Relaxed crystal structures

BaCuZnGe2 (I-4m2), relaxed in r2SCAN+rVV10:
{"group": "I-4m2", "cell": {"a": 4.402, "c": 10.514}, "sites": [["Ba", "2a", 0, 0, 0], ["Cu", "2c", 0, 0.5, 0.25], ["Zn", "2d", 0, 0.5, 0.75], ["Ge", "4e", 0, 0, 0.3743]]}

BaRhCuGe2 (I-4m2), relaxed in r2SCAN+rVV10:
{"group": "I-4m2", "cell": {"a": 4.181, "c": 12.04}, "sites": [["Ba", "2a", 0, 0, 0], ["Cu", "2c", 0, 0.5, 0.25], ["Rh", "2d", 0, 0.5, 0.75], ["Ge", "4e", 0, 0, 0.3525]]}

SrRhCuGe2 (I-4m2), relaxed in r2SCAN+rVV10:
{"group": "I-4m2", "cell": {"a": 4.214, "c": 10.506}, "sites": [["Sr", "2a", 0, 0, 0], ["Cu", "2c", 0, 0.5, 0.25], ["Rh", "2d", 0, 0.5, 0.75], ["Ge", "4e", 0, 0, 0.3694]]}

Ni3CuGe4 (Pm), relaxed in r2SCAN+rVV10:
{"group": "Pm", "cell": {"a": 5.168, "b": 3.543, "c": 5.96, "beta": 90.2}, "sites": [["Cu", "1a", 0.005, 0, 0.19], ["Ni", "1b", 0.4897, 0.5, 0.6907], ["Ni", "1b", 0.9931, 0.5, 0.7852], ["Ni", "1a", 0.5011, 0, 0.2846], ["Ge", "1a", 0.1985, 0, 0.5809], ["Ge", "1b", 0.3129, 0.5, 0.0691], ["Ge", "1b", 0.7948, 0.5, 0.4092], ["Ge", "1a", 0.6928, 0, 0.895]]}

Ni3CuGaGe3 (Pm), relaxed in r2SCAN+rVV10:
{"group": "Pm", "cell": {"a": 5.326, "b": 3.467, "c": 5.817, "beta": 90.5}, "sites": [["Cu", "1a", 0.005, 0, 0.19], ["Ni", "1b", 0.4902, 0.5, 0.6946], ["Ni", "1b", 0.9861, 0.5, 0.8182], ["Ni", "1a", 0.5052, 0, 0.3086], ["Ga", "1a", 0.1882, 0, 0.5973], ["Ge", "1b", 0.319, 0.5, 0.0836], ["Ge", "1b", 0.8061, 0.5, 0.4291], ["Ge", "1a", 0.6829, 0, 0.9074]]}

Pt3CuGe4 (Pm), relaxed in r2SCAN+rVV10:
{"group": "Pm", "cell": {"a": 5.608, "b": 3.702, "c": 6.142, "beta": 90.38}, "sites": [["Cu", "1a", 0.003, 0, 0.19], ["Pt", "1b", 0.4967, 0.5, 0.6831], ["Pt", "1b", 0.9959, 0.5, 0.8085], ["Pt", "1a", 0.4976, 0, 0.2913], ["Ge", "1a", 0.1793, 0, 0.5757], ["Ge", "1b", 0.3121, 0.5, 0.0806], ["Ge", "1b", 0.8154, 0.5, 0.4028], ["Ge", "1a", 0.6903, 0, 0.9093]]}

PtCuGe2 (Pnnm), relaxed in r2SCAN+rVV10:
{"group": "Pnnm", "cell": {"a": 5.134, "b": 6.425, "c": 3.878}, "sites": [["Pt", "2a", 0, 0, 0], ["Cu", "2d", 0, 0.5, 0.5], ["Ge", "4g", 0.2304, 0.3507, 0]]}

NiPt2CuGe4 (P2/m), relaxed in r2SCAN+rVV10:
{"group": "P2/m", "cell": {"a": 5.078, "b": 3.831, "c": 6.46, "beta": 90.98}, "sites": [["Ni", "1a", 0, 0, 0], ["Pt", "1d", 0.5, 0, 0], ["Pt", "1f", 0, 0.5, 0.5], ["Cu", "1h", 0.5, 0.5, 0.5], ["Ge", "2m", 0.2557, 0, 0.3368], ["Ge", "2n", 0.2162, 0.5, 0.8552]]}

Ni3CuGeSi3 (Pm), relaxed in r2SCAN+rVV10:
{"group": "Pm", "cell": {"a": 5.139, "b": 3.421, "c": 5.695, "beta": 90.23}, "sites": [["Cu", "1a", 0.005, 0, 0.19], ["Ni", "1b", 0.4965, 0.5, 0.6838], ["Ni", "1b", 0.9953, 0.5, 0.8012], ["Ni", "1a", 0.5177, 0, 0.3136], ["Si", "1a", 0.1891, 0, 0.5858], ["Ge", "1b", 0.3345, 0.5, 0.0803], ["Si", "1b", 0.8206, 0.5, 0.4257], ["Si", "1a", 0.6881, 0, 0.8994]]}

Ni3CuGe3Si (Pm), relaxed in r2SCAN+rVV10:
{"group": "Pm", "cell": {"a": 5.229, "b": 3.476, "c": 5.826, "beta": 90.28}, "sites": [["Cu", "1a", 0.005, 0, 0.19], ["Ni", "1b", 0.4766, 0.5, 0.6807], ["Ni", "1b", 0.9982, 0.5, 0.7912], ["Ni", "1a", 0.4916, 0, 0.3056], ["Si", "1a", 0.1871, 0, 0.585], ["Ge", "1b", 0.3183, 0.5, 0.0744], ["Ge", "1b", 0.8023, 0.5, 0.4167], ["Ge", "1a", 0.6864, 0, 0.8956]]}

Ni3CuGe3Si (Pm), relaxed in PBEsol:
{"group": "Pm", "cell": {"a": 5.208, "b": 3.511, "c": 5.765, "beta": 90.27}, "sites": [["Cu", "1a", 0.005, 0, 0.19], ["Ni", "1b", 0.4734, 0.5, 0.6819], ["Ni", "1b", 0.9947, 0.5, 0.798], ["Ni", "1a", 0.492, 0, 0.3124], ["Si", "1a", 0.1845, 0, 0.5932], ["Ge", "1b", 0.3188, 0.5, 0.0825], ["Ge", "1b", 0.803, 0.5, 0.4161], ["Ge", "1a", 0.6827, 0, 0.8946]]}

Pt3CuSnGe3 (Pm), relaxed in r2SCAN+rVV10:
{"group": "Pm", "cell": {"a": 5.829, "b": 3.739, "c": 6.157, "beta": 91.02}, "sites": [["Cu", "1a", 0.003, 0, 0.19], ["Pt", "1b", 0.5167, 0.5, 0.6909], ["Pt", "1b", 0.9912, 0.5, 0.8441], ["Pt", "1a", 0.5121, 0, 0.2895], ["Sn", "1a", 0.1839, 0, 0.5883], ["Ge", "1b", 0.3249, 0.5, 0.0846], ["Ge", "1b", 0.8148, 0.5, 0.4055], ["Ge", "1a", 0.6932, 0, 0.916]]}

Pt3CuSnGe3 (Pm), relaxed in r2SCAN+rVV10:
{"group": "Pm", "cell": {"a": 5.522, "b": 3.825, "c": 6.427, "beta": 91.47}, "sites": [["Cu", "1a", 0.003, 0, 0.19], ["Pt", "1b", 0.5006, 0.5, 0.6241], ["Pt", "1b", 1.0156, 0.5, 0.7512], ["Pt", "1a", 0.4932, 0, 0.2466], ["Ge", "1a", 0.1975, 0, 0.5445], ["Ge", "1b", 0.2783, 0.5, 0.0631], ["Ge", "1b", 0.8124, 0.5, 0.3627], ["Sn", "1a", 0.6967, 0, 0.8692]]}

Ni6Cu2Ge7Si (Pm), relaxed in r2SCAN+rVV10:
{"group": "Pm", "cell": {"a": 5.182, "b": 7.056, "c": 5.877, "beta": 90.29}, "sites": [["Cu", "1a", 0.005, 0, 0.19], ["Cu", "1b", 0.0005, 0.5, 0.1825], ["Ni", "2c", 0.4807, 0.2431, 0.6816], ["Ni", "2c", 0.9926, 0.2444, 0.7849], ["Ni", "1a", 0.4903, 0, 0.299], ["Ni", "1b", 0.4987, 0.5, 0.2856], ["Si", "1a", 0.1876, 0, 0.5812], ["Ge", "1b", 0.1928, 0.5, 0.5806], ["Ge", "2c", 0.3138, 0.2493, 0.0693], ["Ge", "2c", 0.7971, 0.2485, 0.4083], ["Ge", "1a", 0.6867, 0, 0.8957], ["Ge", "1b", 0.6859, 0.5, 0.8859]]}

Ni9Cu3Ge10Si2 (Pm), relaxed in PBEsol:
{"group": "Pm", "cell": {"a": 5.209, "b": 10.581, "c": 5.788, "beta": 90.27}, "sites": [["Cu", "1a", 0.001, 0, 0.183], ["Cu", "2c", 0.0044, 0.334, 0.1892], ["Ni", "2c", 0.4769, 0.1714, 0.6828], ["Ni", "1b", 0.4721, 0.5, 0.6804], ["Ni", "2c", 0.9899, 0.172, 0.7975], ["Ni", "1b", 0.9935, 0.5, 0.7951], ["Ni", "1a", 0.498, 0, 0.2998], ["Ni", "2c", 0.4903, 0.3344, 0.3096], ["Ge", "1a", 0.1856, 0, 0.5918], ["Si", "2c", 0.1836, 0.3343, 0.5903], ["Ge", "2c", 0.3163, 0.1674, 0.0797], ["Ge", "1b", 0.3161, 0.5, 0.0798], ["Ge", "2c", 0.7993, 0.1682, 0.4114], ["Ge", "1b", 0.8013, 0.5, 0.4147], ["Ge", "1a", 0.6819, 0, 0.8885], ["Ge", "2c", 0.6811, 0.3354, 0.8958]]}

Ni9Cu3Ge10Si2 (Pm), relaxed in r2SCAN+rVV10:
{"group": "Pm", "cell": {"a": 5.182, "b": 10.561, "c": 5.863, "beta": 90.3}, "sites": [["Cu", "1a", 0.001, 0, 0.183], ["Cu", "2c", 0.0041, 0.3339, 0.1897], ["Ni", "2c", 0.4807, 0.1719, 0.6819], ["Ni", "1b", 0.4763, 0.5, 0.6793], ["Ni", "2c", 0.9926, 0.1715, 0.7862], ["Ni", "1b", 0.9961, 0.5, 0.7852], ["Ni", "1a", 0.4985, 0, 0.2875], ["Ni", "2c", 0.4909, 0.3343, 0.3001], ["Ge", "1a", 0.1922, 0, 0.5825], ["Si", "2c", 0.1878, 0.3344, 0.5821], ["Ge", "2c", 0.3146, 0.1677, 0.0705], ["Ge", "1b", 0.315, 0.5, 0.0711], ["Ge", "2c", 0.7976, 0.1679, 0.4088], ["Ge", "1b", 0.8005, 0.5, 0.4126], ["Ge", "1a", 0.686, 0, 0.8863], ["Ge", "2c", 0.6859, 0.3354, 0.894]]}

Ni9Cu3Ge10Si2 (Pm), relaxed in r2SCAN+rVV10:
{"group": "Pm", "cell": {"a": 5.047, "b": 3.545, "c": 18.115, "beta": 90.05}, "sites": [["Cu", "1a", 0.005, 0, 0.0683], ["Ni", "1a", 0.5073, 0, 0.0941], ["Cu", "1b", 0.498, 0.5, 0.2525], ["Ni", "1b", 1, 0.5, 0.2622], ["Cu", "1a", 0.0044, 0, 0.4286], ["Ni", "1a", 0.5012, 0, 0.439], ["Ni", "1b", 0.4905, 0.5, 0.5927], ["Ni", "1b", 1.0013, 0.5, 0.6197], ["Ni", "1a", 0.0212, 0, 0.7438], ["Ni", "1a", 0.5016, 0, 0.779], ["Ni", "1b", 0.4853, 0.5, 0.8984], ["Ni", "1b", 0.9976, 0.5, 0.9326], ["Ge", "1b", 0.3158, 0.5, 0.026], ["Ge", "1b", 0.2742, 0.5, 0.3732], ["Si", "1b", 0.3108, 0.5, 0.712], ["Ge", "1b", 0.7772, 0.5, 0.1434], ["Ge", "1b", 0.7742, 0.5, 0.4929], ["Ge", "1b", 0.816, 0.5, 0.8096], ["Ge", "1a", 0.2156, 0, 0.1967], ["Ge", "1a", 0.2171, 0, 0.5496], ["Si", "1a", 0.1889, 0, 0.8678], ["Ge", "1a", 0.7409, 0, 0.3185], ["Ge", "1a", 0.6953, 0, 0.6548], ["Ge", "1a", 0.6926, 0, 0.9673]]}

Ni9Cu3Ge10Si2 (P3), relaxed in r2SCAN+rVV10:
{"group": "P3", "cell": {"a": 6.644, "c": 8.054}, "sites": [["Cu", "1a", 0, 0, 0.14], ["Cu", "1c", "2/3", "1/3", 0.4753], ["Cu", "1b", "1/3", "2/3", 0.8035], ["Ni", "3d", 0.0598, 0.6258, 0.286], ["Ni", "3d", 0.7013, 0.9657, 0.6081], ["Ni", "3d", 0.4134, 0.309, 0.9615], ["Ge", "1a", 0, 0, 0.8233], ["Si", "1c", "2/3", "1/3", 0.1742], ["Si", "1b", "1/3", "2/3", 0.4966], ["Ge", "3d", 0.2675, 0.0336, 0.3876], ["Ge", "3d", 0.9359, 0.3601, 0.722], ["Ge", "3d", 0.6034, 0.7075, 0.0552]]}
